Relaxed surfaces of Te2As15S16Br15 (P1)

Miller indices refer to the conventional cell with roughly a = 8.2 Å, b = 8.0 Å, c = 18.1 Å, alpha = 90.0°, beta = 94.2°, gamma = 90.0°. A slab's termination, or an adsorbate's site, needn't be the most stable one. Unless it was free, the lattice is the bulk crystal's, which may come from another functional.

A (102) slab (30 As, 30 Br, 32 S and 4 Te atoms), relaxed in r2SCAN+rVV10 with the first 32 atoms held:
96
Lattice="8.187 0 0 -0.1142 25.8033 0 0 0 24.0648" pbc="T T F"
S 0.068 0.645 10.448
S 5.944 7.101 10.406
S 0.128 13.575 10.414
S 4.222 13.576 10.437
S 1.81 20.012 10.446
S 4.416 0.592 10.519
S 1.903 7.12 10.453
S 5.901 20.006 10.451
Br 4.166 4.243 10.934
Br 0.054 4.287 10.93
Br 1.93 10.753 10.932
Br 6.084 10.77 10.919
Br -0.004 17.18 10.953
Br 4.086 17.175 10.954
Br 5.982 23.545 10.968
Br 1.855 23.645 10.978
Te 4.214 8.837 13.086
Br 2.092 2.159 13.29
Br 6.18 2.175 13.31
Br 8.116 8.576 13.285
Br 2.05 15.1 13.316
Br 6.12 15.067 13.283
Br 3.916 21.55 13.291
Br 8.017 21.527 13.281
S 2.13 5.726 13.818
S 6.226 5.734 13.767
S 3.802 12.245 13.797
S 7.957 12.237 13.782
S 2.132 18.707 13.788
S 6.173 18.709 13.774
S 3.791 25.132 13.81
S 7.876 25.138 13.805
Te 4.302 2.854 7.092
Br 0.018 2.621 7.33
Br 6.172 9.12 7.326
Br 3.998 15.61 7.337
Br 8.092 15.585 7.321
Br 2.032 22.029 7.348
Br 6.117 22.021 7.347
Br 2.106 9.153 7.366
S 3.874 6.301 7.829
S 8.017 6.296 7.819
S 2.208 12.77 7.824
S 6.249 12.771 7.81
S 3.852 19.198 7.845
S 7.943 19.195 7.842
S 6.19 25.585 7.809
S 2.098 25.58 7.856
As 6.703 1.658 9.046
Te 2.805 1.828 9.036
As 5.455 5.247 9.069
As 3.468 8.144 9.138
As 7.499 8.113 9.108
As 0.622 11.759 9.136
As 4.69 11.769 9.138
As 2.663 14.594 9.111
As 6.749 14.588 9.094
As 3.371 21.021 9.121
As 7.461 21.015 9.123
As 1.4 5.32 9.158
As 1.326 18.191 9.17
As 5.419 18.187 9.172
As 0.48 24.638 9.219
As 4.66 24.585 9.184
As 6.637 7.599 15.012
Te 2.722 7.754 15.025
As 5.376 11.187 15.041
As 3.42 1.149 15.082
As 7.513 1.147 15.093
As 4.715 4.72 15.149
As 1.331 11.256 15.125
As 7.429 14.043 15.08
As 3.403 14.082 15.103
As 0.559 17.687 15.103
As 4.635 17.689 15.122
As 2.589 20.521 15.077
As 6.674 20.514 15.059
As 1.252 24.124 15.13
As 5.351 24.116 15.138
As 0.526 4.769 15.183
S 1.849 0.147 16.407
S 5.942 0.141 16.413
S 0.004 6.582 16.412
S 5.857 13.049 16.379
S 1.824 13.068 16.414
S 0.061 19.511 16.377
S 4.16 19.517 16.4
S 4.355 6.528 16.489
Br 6.039 3.678 16.926
Br 1.906 3.785 16.937
Br -0.03 10.237 16.882
Br 4.088 10.187 16.897
Br 1.875 16.705 16.894
Br 5.993 16.701 16.886
Br -0.081 23.124 16.906
Br 4.01 23.125 16.913

A (102) slab (30 As, 30 Br, 32 S and 4 Te atoms), relaxed in r2SCAN+rVV10 with the first 32 atoms held:
96
Lattice="8.187 0 0 -0.1142 25.8033 0 0 0 26.2318" pbc="T T F"
As 6.698 1.662 11.225
Te 2.781 1.819 11.238
As 5.454 5.239 11.228
As 1.41 5.317 11.32
As 3.48 8.143 11.321
As 7.511 8.106 11.289
As 0.617 11.755 11.301
As 4.685 11.765 11.304
As 2.653 14.589 11.289
As 6.74 14.582 11.273
As 1.33 18.19 11.333
As 5.43 18.182 11.338
As 3.381 21.016 11.295
As 7.473 21.013 11.306
As 4.659 24.589 11.344
As 0.473 24.638 11.382
S 0.068 0.645 12.615
S 1.903 7.12 12.62
S 5.944 7.101 12.573
S 0.128 13.575 12.581
S 4.222 13.576 12.604
S 1.81 20.012 12.613
S 5.901 20.006 12.618
S 4.416 0.592 12.686
Br 4.166 4.243 13.101
Br 0.054 4.287 13.097
Br 1.93 10.753 13.099
Br 6.084 10.77 13.086
Br -0.004 17.18 13.12
Br 4.086 17.175 13.121
Br 5.982 23.545 13.135
Br 1.855 23.645 13.145
Br 5.851 4.625 7.452
Te 4.514 3.067 9.105
Br 6.178 9.129 9.514
Br 3.992 15.612 9.52
Br 8.085 15.589 9.504
Br 2.043 22.009 9.528
Br 6.134 22.005 9.528
Br 0.124 2.606 9.57
Br 2.107 9.178 9.558
S 3.869 6.31 10.002
S 8.023 6.291 9.997
S 2.208 12.767 9.997
S 6.249 12.768 9.983
S 3.858 19.187 10.02
S 7.943 19.19 10.019
S 6.171 25.61 9.959
S 2.125 25.594 10.062
Te 4.292 8.879 15.303
Br -0.072 21.415 15.435
Br 2.061 2.161 15.464
Br 6.146 2.183 15.488
Br -0.008 8.591 15.485
Br 1.999 15.139 15.501
Br 6.063 15.068 15.464
Br 3.931 21.516 15.459
S 6.159 18.674 15.921
S 6.281 5.749 15.959
S 2.212 5.75 16.004
S 3.734 12.252 15.992
S 7.902 12.255 16
S 2.246 18.655 16.033
S 3.773 25.148 15.964
S 7.845 25.146 15.952
As 3.387 1.162 17.243
As 6.697 7.612 17.204
Te 2.777 7.765 17.234
As 5.3 11.186 17.228
As 4.548 17.789 17.201
As 6.687 20.515 17.186
As 7.484 1.156 17.25
As 4.77 4.736 17.338
As 1.276 11.272 17.341
As 3.359 14.094 17.293
As 7.364 14.059 17.28
As 0.585 17.658 17.283
As 2.626 20.589 17.269
As 1.231 24.141 17.261
As 5.338 24.141 17.275
As 0.592 4.789 17.355
S 0.013 19.459 18.546
S 1.821 0.138 18.567
S 5.923 0.134 18.582
S 0.07 6.589 18.601
S 1.781 13.096 18.614
S 5.797 13.109 18.584
S 4.218 19.552 18.565
S 4.408 6.54 18.691
Br -0.1 23.081 19.023
Br 3.982 23.09 19.042
Br 6.102 3.682 19.107
Br 1.961 3.777 19.106
Br 4.035 10.211 19.107
Br 8.099 10.268 19.098
Br 1.86 16.714 19.121

A (101) slab (30 As, 30 Br, 32 S and 4 Te atoms), relaxed in r2SCAN+rVV10 with the first 42 atoms held:
96
Lattice="8.187 0 0 -0.0431 20.7378 0 0 0 29.9846" pbc="T T F"
As 4.73 20.418 11.827
As 0.544 20.454 11.877
As 6.698 2.47 12.539
Te 2.781 2.616 12.597
S 3.873 7.267 12.706
S 8.028 7.263 12.69
Br 6.191 10.118 13.025
Br 2.121 10.14 13.066
Br 6.053 18.904 13.243
Br 1.926 18.996 13.281
S 4.416 1.025 13.631
S 0.068 1.096 13.579
As 5.454 5.895 13.57
As 1.41 5.943 13.68
As 3.48 8.65 14.492
As 7.511 8.623 14.451
S 6.244 13.466 14.541
S 2.203 13.46 14.554
Br 3.987 16.325 14.895
Br 8.088 16.306 14.878
Br 0.054 4.447 15.086
Br 4.166 4.403 15.078
S 1.903 7.297 15.443
S 5.944 7.292 15.392
As 0.617 12.115 15.511
As 4.685 12.125 15.516
As 2.653 14.833 16.313
As 6.74 14.831 16.296
S 3.862 19.607 16.421
S 7.948 19.615 16.418
Br 2.092 1.731 16.735
Br 6.18 1.74 16.759
Br 1.93 10.639 16.945
Br 6.084 10.66 16.938
S 0.128 13.491 17.259
S 4.222 13.486 17.282
As 1.33 18.27 17.39
As 5.43 18.261 17.393
As 3.424 0.25 18.165
As 7.517 0.244 18.174
S 6.226 5.017 18.219
S 2.13 4.995 18.266
S 2.233 9.509 7.127
S 6.282 9.513 7.122
Br 8.138 12.346 7.457
Br 4.048 12.362 7.474
As 0.676 8.154 8.13
As 4.75 8.158 8.14
As 2.719 10.877 8.879
As 6.807 10.876 8.868
S 3.858 15.642 9
S 7.955 15.638 8.993
Br 2.044 18.495 9.331
Br 6.131 18.49 9.323
Br 2.008 6.654 9.478
Br 6.151 6.684 9.485
S 0.184 9.531 9.857
S 4.273 9.526 9.878
As 1.338 14.299 9.984
As 5.43 14.296 9.978
As 3.379 17.024 10.747
As 7.473 17.019 10.74
S 6.3 1.039 10.805
S 2.202 1.017 10.854
Te 4.28 4.187 11.024
Br 0.004 3.893 11.166
Br 0.006 12.815 11.401
Br 4.098 12.813 11.398
S 1.812 15.68 11.727
S 5.909 15.673 11.721
Te 4.221 8.197 18.462
Br 8.128 7.879 18.57
Br -0.006 16.795 18.799
Br 4.085 16.792 18.803
S 1.81 19.646 19.143
S 5.902 19.637 19.146
As 0.526 3.69 19.301
As 4.713 3.655 19.256
As 6.637 6.453 19.944
Te 2.722 6.599 20.001
S 3.777 11.24 20.126
S 7.904 11.241 20.125
Br 1.994 14.118 20.473
Br 6.069 14.103 20.458
Br 6.037 2.144 20.658
Br 1.906 2.243 20.699
S 0.003 5.076 20.996
S 4.354 5.006 21.055
As 1.287 9.929 21.137
As 5.344 9.888 21.055
As 7.382 12.622 21.854
As 3.353 12.662 21.859
Br 4.046 8.383 22.525
Br 8.128 8.433 22.521
S 1.807 11.301 22.872
S 5.835 11.294 22.854

A (100) slab (30 As, 30 Br, 32 S and 4 Te atoms), relaxed in r2SCAN+rVV10 with the first 47 atoms held:
96
Lattice="8.187 0 0 0.028 18.3252 0 0 0 29.4175" pbc="T T F"
S 3.873 7.569 11.385
S 8.028 7.572 11.369
S 3.933 16.712 11.386
S 8.019 16.72 11.386
As 5.454 5.965 11.62
As 1.41 5.964 11.74
As 1.401 15.097 11.731
As 5.501 15.088 11.731
Br 0.054 4.028 12.421
Br 4.166 3.991 12.396
Br 0.067 13.168 12.433
Br 4.157 13.163 12.43
Br 2.092 0.876 12.831
Br 6.191 10.048 12.829
Br 6.18 0.875 12.856
Br 2.121 10.051 12.876
As 7.511 8.104 13.53
As 3.453 17.269 13.54
As 7.545 17.26 13.546
As 3.48 8.112 13.578
S 1.903 6.49 13.9
S 5.944 6.506 13.852
S 1.882 15.65 13.889
S 5.972 15.642 13.888
S 6.226 3.282 15.517
S 2.13 3.242 15.551
S 2.203 12.485 15.58
S 6.244 12.496 15.57
As 4.702 1.627 15.9
As 0.617 10.869 15.911
As 4.685 10.875 15.92
As 0.516 1.64 15.96
Br 1.93 8.939 16.626
Br 6.084 8.96 16.628
Br 6.053 17.995 16.582
Br 1.926 18.064 16.655
Br 8.116 5.755 16.999
Te 4.214 6.082 17.017
Br 8.088 14.958 17.027
Br 3.987 14.968 17.05
As 6.627 3.89 17.679
As 2.653 13.03 17.744
As 6.74 13.035 17.727
Te 2.71 4.001 17.791
S 4.345 2.128 18.093
S 8.184 2.213 18.074
S 0.128 11.42 18.067
S 6.28 2.637 7.113
S 2.176 2.601 7.16
S 2.251 11.881 7.194
S 6.301 11.887 7.187
As 4.775 0.96 7.543
As 0.6 0.969 7.614
As 0.693 10.237 7.55
As 4.767 10.237 7.56
Br 6.136 17.343 8.123
Br 2.021 8.311 8.164
Br 6.169 8.335 8.178
Br 2.008 17.425 8.287
Br 0.013 5.121 8.588
Te 4.297 5.46 8.574
Br 8.169 14.326 8.646
Br 4.071 14.335 8.668
As 6.719 3.266 9.262
As 6.832 12.417 9.339
Te 2.817 3.39 9.375
As 2.745 12.413 9.352
S 4.425 1.487 9.713
S 0.067 1.582 9.701
S 0.201 10.779 9.69
S 4.295 10.766 9.706
S 4.221 11.404 18.084
S 3.778 8.19 19.777
S 7.917 8.186 19.777
S 3.882 17.335 19.755
S 7.951 17.348 19.765
As 5.344 6.575 20.065
As 1.322 15.713 20.131
As 5.428 15.696 20.143
As 1.294 6.572 20.172
Br 4.054 4.603 20.805
Br 8.135 4.645 20.833
Br 4.083 13.786 20.828
Br 8.183 13.793 20.82
Br 2.014 1.493 21.209
Br 6.079 10.665 21.241
Br 6.104 1.499 21.282
Br 1.999 10.674 21.27
As 7.389 8.744 21.916
As 3.359 8.78 21.94
As 3.384 17.922 21.881
As 7.473 17.912 21.903
S 1.816 7.123 22.315
S 5.843 7.123 22.283
S 1.843 16.27 22.273
S 5.93 16.261 22.289

A (001) slab (15 As, 15 Br, 16 S and 2 Te atoms), relaxed in r2SCAN+rVV10 with the first 24 atoms held:
48
Lattice="8.187 0 0 -0.0711 8.4115 0 0 0 33.9798" pbc="T T F"
Br 1.93 6.756 13.11
Br 6.084 6.759 13.088
As 7.511 3.605 13.706
As 3.48 3.654 13.702
S 3.873 1.426 14.076
S 8.028 1.41 14.072
S 5.944 3.805 15.324
S 1.903 3.852 15.344
As 5.454 1.538 15.693
As 1.41 1.658 15.703
Te 4.214 6.929 15.988
Br 8.116 6.885 16.312
Br 0.054 2.189 17.686
Br 4.166 2.161 17.721
Te 2.71 7.541 18.122
As 6.627 7.422 18.224
S 6.226 5.219 18.666
S 2.13 5.25 18.708
S -0.003 7.688 19.926
S 4.345 7.7 20.013
As 0.516 5.536 20.337
As 4.702 5.475 20.345
Br 2.092 2.358 20.86
Br 6.18 2.383 20.863
Br 8.108 7.614 7.147
Br 4.014 7.692 7.14
As 6.75 8.127 9.059
As 2.667 8.159 9.073
S 6.237 5.95 9.468
S 2.209 5.97 9.477
S 0.101 8.374 10.739
S 4.203 8.397 10.759
As 0.627 6.203 11.121
As 4.687 6.213 11.119
Br 6.191 3.045 11.717
Br 2.125 3.095 11.714
Br 1.892 6.088 22.293
Br 6.016 6.009 22.361
As 3.421 2.902 22.843
As 7.513 2.91 22.853
S 3.933 0.727 23.219
S 8.017 0.73 23.21
S 1.858 3.147 24.495
S 5.95 3.146 24.506
As 1.369 0.964 24.892
As 5.468 0.962 24.904
Br 0.022 1.444 26.822
Br 4.113 1.444 26.826

A (10-1) slab (30 As, 30 Br, 32 S and 4 Te atoms), relaxed in r2SCAN+rVV10 with the first 48 atoms held:
96
Lattice="8.187 0 0 0.0992 19.5724 0 0 0 31.0649" pbc="T T F"
S 2.203 9.119 11.716
S 6.244 9.132 11.712
As 3.453 14.315 11.922
As 7.545 14.304 11.924
Br 2.12 16.365 12.11
Br 6.208 16.353 12.132
Br 4.194 19.365 13.051
Br 8.269 19.388 13.09
As 5.383 1.909 13.197
As 1.338 1.857 13.305
S 0.128 7.091 13.506
S 4.222 7.07 13.517
S 3.802 3.459 13.672
S 7.957 3.469 13.659
As 2.653 8.684 13.905
As 6.74 8.695 13.892
Br 3.987 10.732 14.109
Br 8.088 10.732 14.083
Br 6.053 13.667 14.983
Br 1.926 13.698 15.077
As 4.73 15.728 15.204
As 0.544 15.714 15.265
S 5.873 1.441 15.445
S 1.832 1.406 15.482
S 2.159 17.337 15.582
S 6.254 17.387 15.568
As 7.44 3.023 15.839
As 3.408 3.01 15.885
Br 6.12 5.08 16.039
Br 2.05 5.063 16.082
Br 4.086 8.066 17.013
Br 8.183 8.069 17.018
As 1.33 10.112 17.211
As 5.43 10.104 17.206
S 4.373 15.24 17.401
S 8.212 15.326 17.42
S 3.862 11.719 17.591
S 7.948 11.727 17.594
As 6.655 17.01 17.782
Te 2.738 17.062 17.93
Br 8.144 18.987 17.967
Te 4.242 19.275 18.124
Br 1.859 2.451 18.994
Br 6.013 2.47 19.005
As 0.546 4.501 19.175
As 4.614 4.503 19.186
S 1.81 9.688 19.397
S 5.901 9.68 19.392
Br 6.123 16.651 7.1
Br 1.997 16.661 7.291
As 4.794 18.667 7.386
As 0.618 18.645 7.454
S 2.101 0.739 7.722
S 6.201 0.795 7.694
Br 4.16 11.088 9.149
Br 0.073 11.09 9.158
As 1.41 13.097 9.383
As 5.512 13.084 9.379
S 4.448 18.238 9.577
S 8.275 18.33 9.605
S 3.967 14.728 9.746
S 8.045 14.737 9.75
As 6.641 0.475 9.912
Te 2.741 0.535 10.068
Br 8.128 2.433 10.078
Te 4.23 2.744 10.213
Br 1.942 5.492 11.084
Br 6.091 5.506 11.112
As 0.62 7.506 11.332
As 4.692 7.504 11.342
S 1.893 12.69 11.56
S 5.985 12.68 11.557
S 6.159 6.132 19.543
S 2.122 6.116 19.552
As 3.37 11.322 19.768
As 7.462 11.312 19.772
Br 2.034 13.332 19.966
Br 6.124 13.314 20.015
Br 4.064 16.312 20.913
Br 8.148 16.334 20.965
As 5.359 18.408 21.083
As 1.307 18.358 21.181
S 0.023 4.082 21.348
S 4.123 4.058 21.36
S 3.694 0.42 21.505
S 7.829 0.413 21.506
As 2.576 5.703 21.734
As 6.661 5.721 21.717
Br 8.011 7.719 21.929
Br 3.916 7.707 21.979
S 5.851 17.967 23.329
S 1.831 17.953 23.356
As 3.277 0.039 23.715
As 7.303 0.014 23.68
Br 1.912 2.039 23.897
Br 5.99 2.041 23.87

A (30-2) slab (60 As, 60 Br, 64 S and 8 Te atoms), relaxed in r2SCAN+rVV10 with the first 48 atoms held:
192
Lattice="8.187 0 0 0.2264 56.2529 0 0 0 25.0288" pbc="T T F"
S 4.416 1.666 12.165
S 0.068 1.753 12.172
Br 8.187 5.455 12.202
S 1.953 15.827 12.183
S 6.043 15.819 12.18
Br 2.192 19.532 12.233
S 0.298 29.924 12.178
S 4.393 29.905 12.191
Br 8.258 33.611 12.24
S 2.102 43.952 12.195
S 6.142 43.982 12.154
Br 6.39 47.668 12.234
As 6.698 3.472 12.295
Te 4.285 5.761 12.317
As 3.524 17.476 12.333
As 7.616 17.466 12.336
Br 6.28 19.523 12.257
As 2.823 31.557 12.35
As 6.91 31.567 12.336
Br 4.157 33.614 12.266
As 7.71 45.603 12.323
Br 2.32 47.657 12.279
Te 2.781 3.544 12.434
As 3.678 45.596 12.371
As 5.553 24.75 12.594
As 0.688 10.66 12.688
As 4.756 10.663 12.698
Br 4.265 22.635 12.746
As 1.509 24.714 12.709
Br 6.224 36.642 12.722
As 0.715 38.709 12.715
As 4.9 38.714 12.654
As 1.599 52.814 12.692
As 5.699 52.806 12.688
Br 2.001 8.605 12.795
Br 6.155 8.625 12.803
S 6.315 12.315 12.848
Br 0.153 22.662 12.781
S 3.972 26.351 12.849
S 8.127 26.359 12.834
Br 2.096 36.686 12.811
S 2.329 40.36 12.803
S 6.425 40.408 12.782
Br 0.266 50.764 12.786
Br 4.356 50.76 12.782
S 4.131 54.459 12.844
S 8.217 54.467 12.846
S 2.274 12.302 12.854
As 1.494 7.224 7.243
As 5.585 7.233 7.239
Br 6.184 19.133 7.228
As 4.854 21.167 7.234
Br 0.142 5.216 7.281
Br 4.248 5.217 7.289
As 0.681 21.156 7.302
S 2.262 22.844 7.34
S 6.36 22.895 7.305
Br 0.201 33.306 7.349
Br 4.291 33.31 7.331
As 1.545 35.317 7.28
As 5.634 35.323 7.268
Br 2.187 47.356 7.346
As 0.842 49.366 7.288
As 4.933 49.366 7.29
S 4.035 8.908 7.396
S 8.151 8.924 7.366
Br 2.058 19.169 7.411
S 4.088 37.009 7.389
S 8.187 37.007 7.385
Br 6.274 47.354 7.358
S 2.386 51.055 7.399
S 6.481 51.052 7.401
S 6.097 7.128 9.44
Br 0.099 24.847 9.438
S 1.97 7.104 9.453
Br 2.205 10.814 9.538
Br 6.285 10.832 9.503
S 4.509 21.045 9.464
S 0.15 21.141 9.476
As 6.802 22.881 9.546
Te 4.383 25.178 9.532
S 2.026 35.244 9.488
S 6.117 35.242 9.474
Br 2.251 38.952 9.508
Br 6.341 38.953 9.499
S 0.362 49.287 9.495
S 4.448 49.291 9.496
Br 4.233 52.998 9.512
Br 8.329 52.993 9.515
As 3.526 8.77 9.612
As 7.635 8.814 9.58
As 3.578 36.918 9.608
As 7.671 36.915 9.601
As 2.898 50.966 9.616
As 6.995 50.96 9.617
Te 2.902 22.965 9.693
As 4.759 1.841 9.93
Br 4.341 42.084 9.947
As 5.675 44.104 9.935
Br 6.315 56.062 9.894
As 0.584 1.826 9.993
Br 0.137 13.92 10.01
Br 4.225 13.918 10.001
As 1.475 15.937 9.971
As 5.576 15.927 9.967
Br 2.106 28.027 9.978
Br 6.254 28.045 9.998
As 4.85 30.047 9.976
As 0.778 30.051 9.967
Br 0.251 42.08 10.02
As 1.615 44.082 9.984
S 2.168 3.512 10.082
S 6.268 3.557 10.057
S 4.032 17.605 10.121
S 8.114 17.614 10.125
S 2.342 31.714 10.134
S 6.388 31.722 10.127
S 4.137 45.775 10.145
S 8.254 45.759 10.125
Br 2.191 56.089 10.059
S 0.171 10.521 14.896
S 4.267 10.501 14.91
S 2.027 24.552 14.92
S 6.058 24.576 14.867
S 4.52 38.517 14.888
S 0.167 38.598 14.891
S 2.11 52.678 14.902
S 6.198 52.671 14.902
Br 2.084 0.118 14.994
Br 6.174 0.106 15.045
Br 8.165 14.201 15.009
As 7.608 26.221 15.044
Br 6.288 28.255 15.002
As 6.805 40.347 15.019
Br 8.316 42.293 14.997
As 2.725 12.184 15.073
As 6.812 12.196 15.058
Br 4.066 14.2 15.053
As 3.578 26.224 15.098
Br 2.215 28.239 15.057
As 7.745 54.347 15.06
As 3.654 54.358 15.055
Te 2.905 40.43 15.179
Te 4.428 42.572 15.297
As 5.403 5.311 15.36
As 4.792 19.326 15.405
As 1.506 33.397 15.417
As 5.613 33.372 15.423
As 0.881 47.504 15.42
As 4.948 47.5 15.432
Br 4.113 3.208 15.48
Br 8.193 3.235 15.533
As 1.353 5.271 15.469
Br 1.999 17.309 15.546
Br 6.123 17.273 15.469
As 0.633 19.326 15.454
S 2.226 20.987 15.487
S 6.292 21.049 15.497
Br 4.267 31.348 15.52
Br 0.184 31.358 15.512
S 4.07 35.054 15.537
Br 2.187 45.456 15.538
Br 6.345 45.48 15.531
S 6.486 49.178 15.541
S 3.835 6.934 15.564
S 7.975 6.928 15.566
S 8.135 35.065 15.551
S 2.452 49.165 15.554
S 5.897 5.181 17.649
S 4.406 19.189 17.646
S 0.08 19.266 17.635
S 2.029 33.302 17.631
S 6.116 33.284 17.644
Br 2.239 37.004 17.647
S 0.353 47.423 17.635
S 1.877 5.169 17.68
Br 2.057 8.868 17.714
Br 6.135 8.867 17.683
As 6.709 21.013 17.722
Br 8.219 22.958 17.663
As 3.578 34.988 17.741
Br 6.318 36.984 17.729
S 4.456 47.395 17.653
As 6.991 49.105 17.746
Br 4.247 51.102 17.719
Br 8.341 51.109 17.664
As 7.447 6.832 17.773
As 3.422 6.861 17.807
As 7.662 34.971 17.759
As 2.91 49.086 17.766
Te 2.801 21.136 17.869
Te 4.327 23.256 17.992

A (10-2) slab (30 As, 30 Br, 32 S and 4 Te atoms), relaxed in r2SCAN+rVV10 with the first 32 atoms held:
96
Lattice="8.187 0 0 0.1703 23.9134 0 0 0 25.4953" pbc="T T F"
As 6.698 3.186 10.872
As 3.551 9.072 10.91
As 7.582 9.1 10.871
As 2.795 15.082 10.903
As 6.882 15.097 10.894
As 7.687 21.041 10.877
As 3.595 21.052 10.879
Te 2.781 3.187 11.029
Br 8.187 4.993 11.696
Br 6.262 10.977 11.735
Br 8.23 16.958 11.744
Br 2.263 22.926 11.73
Br 6.351 22.908 11.747
Br 2.193 10.947 11.77
Br 4.129 16.949 11.768
Te 4.285 5.213 11.938
Br 0.054 1.546 13.648
Br 4.166 1.538 13.604
Br 0.138 13.479 13.641
Br 4.229 13.477 13.636
Br 6.196 19.435 13.557
Br 2.001 7.524 13.663
Br 6.155 7.538 13.679
Br 2.068 19.433 13.657
As 5.454 3.489 14.436
As 4.872 21.309 14.443
As 1.41 3.404 14.522
As 0.688 9.401 14.507
As 4.756 9.399 14.518
As 1.472 15.346 14.494
As 5.572 15.34 14.487
As 0.687 21.276 14.496
Br 6.079 0.979 7.081
Br 0.145 6.997 7.219
Br 4.218 7.034 7.153
Br 2.077 12.949 7.231
Br 6.171 12.946 7.23
Br 0.21 18.911 7.213
Br 4.298 18.907 7.209
Br 1.956 0.924 7.257
As 4.752 2.781 8.027
As 0.575 2.737 8.079
As 1.494 8.807 8.098
As 5.555 8.843 8.053
As 0.739 14.769 8.101
As 4.826 14.765 8.096
As 1.549 20.732 8.08
As 5.65 20.72 8.072
S 2.158 4.206 8.909
S 6.262 4.259 8.905
S 4.021 10.235 9.005
S 8.13 10.235 8.982
S 2.291 16.198 8.986
S 6.373 16.204 8.976
S 4.106 22.156 8.958
S 8.186 22.163 8.965
S 4.406 1.617 9.942
S 0.047 1.692 9.992
S 1.986 7.679 10.006
S 6.04 7.7 9.953
S 0.252 13.672 10.023
S 4.353 13.668 10.022
S 2.033 19.636 10.004
S 6.125 19.627 9.999
S 2.284 22.721 15.289
S 6.369 22.784 15.331
S 3.881 4.808 15.386
S 8.034 4.818 15.378
S 2.267 10.803 15.391
S 6.303 10.82 15.388
S 4.02 16.763 15.359
S 8.098 16.759 15.373
S 1.931 2.262 16.422
S 5.958 2.305 16.395
S 0.169 8.293 16.423
S 4.268 8.266 16.427
S 1.991 14.238 16.411
S 6.069 14.228 16.409
S 4.482 20.144 16.359
S 8.322 20.206 16.395
As 3.482 3.677 17.334
As 7.509 3.694 17.287
As 2.722 9.699 17.319
As 6.806 9.722 17.309
As 3.537 15.679 17.289
As 7.622 15.654 17.294
As 6.769 21.708 17.29
Te 2.864 21.734 17.468
Br 2.195 17.511 18.132
Br 8.293 23.455 18.135
Br 2.116 5.499 18.196
Br 6.189 5.534 18.155
Br 4.063 11.512 18.203
Br 8.158 11.541 18.158
Br 6.282 17.462 18.185
Te 4.387 23.566 18.548
